Relaxed crystal structures

HfPtAl (P63mc), relaxed in r2SCAN:
{"group": "P6_3mc", "cell": {"a": 4.34, "c": 6.475}, "sites": [["Hf", "2a", 0, 0, 0], ["Pt", "2b", "1/3", "2/3", 0.1822], ["Al", "2b", "1/3", "2/3", 0.7644]]}

HfPdAl (P63/mmc), relaxed in r2SCAN:
{"group": "P6_3/mmc", "cell": {"a": 4.503, "c": 5.802}, "sites": [["Hf", "2a", 0, 0, 0], ["Pd", "2c", "1/3", "2/3", 0.25], ["Al", "2d", "1/3", "2/3", 0.75]]}

HfPtAl (P63/mmc), relaxed in r2SCAN:
{"group": "P6_3/mmc", "cell": {"a": 4.43, "c": 6.011}, "sites": [["Hf", "2a", 0, 0, 0], ["Pt", "2c", "1/3", "2/3", 0.25], ["Al", "2d", "1/3", "2/3", 0.75]]}

HfPtAl (P63/mmc), relaxed in r2SCAN:
{"group": "P6_3/mmc", "cell": {"a": 4.397, "c": 12.225}, "sites": [["Hf", "2a", 0, 0, 0], ["Hf", "2b", 0, 0, 0.25], ["Pt", "4f", "1/3", "2/3", 0.1279], ["Al", "4f", "2/3", "1/3", 0.1084]]}

HfPtGa (P63/mmc), relaxed in r2SCAN:
{"group": "P6_3/mmc", "cell": {"a": 4.388, "c": 12.171}, "sites": [["Hf", "2a", 0, 0, 0], ["Hf", "2b", 0, 0, 0.25], ["Pt", "4f", "1/3", "2/3", 0.1287], ["Ga", "4f", "2/3", "1/3", 0.1081]]}

HfPtBe (P63/mmc), relaxed in r2SCAN:
{"group": "P6_3/mmc", "cell": {"a": 4.112, "c": 6.266}, "sites": [["Hf", "2a", 0, 0, 0], ["Pt", "2c", "1/3", "2/3", 0.25], ["Be", "2d", "1/3", "2/3", 0.75]]}

HfPtBe (Pnma), relaxed in r2SCAN:
{"group": "Pnma", "cell": {"a": 6.272, "b": 3.833, "c": 7.363}, "sites": [["Hf", "4c", -0.0224, 0.25, 0.1905], ["Pt", "4c", 0.3322, 0.25, 0.933], ["Be", "4c", 0.2112, 0.25, 0.6142]]}

HfPtGa (P63mc), relaxed in r2SCAN:
{"group": "P6_3mc", "cell": {"a": 4.339, "c": 13.72}, "sites": [["Hf", "2b", "1/3", "2/3", 0.069], ["Hf", "2b", "1/3", "2/3", 0.8346], ["Pt", "2a", 0, 0, -0.0063], ["Pt", "2b", "1/3", "2/3", 0.2593], ["Ga", "2a", 0, 0, 0.1979], ["Ga", "2b", "1/3", "2/3", 0.4506]]}

HfPtCu (P-62m), relaxed in r2SCAN:
{"group": "P-62m", "cell": {"a": 7.063, "c": 3.427}, "sites": [["Hf", "3g", 0.6093, 0, 0.5], ["Cu", "3f", 0.27, 0, 0], ["Pt", "2c", "1/3", "2/3", 0], ["Pt", "1b", 0, 0, 0.5]]}
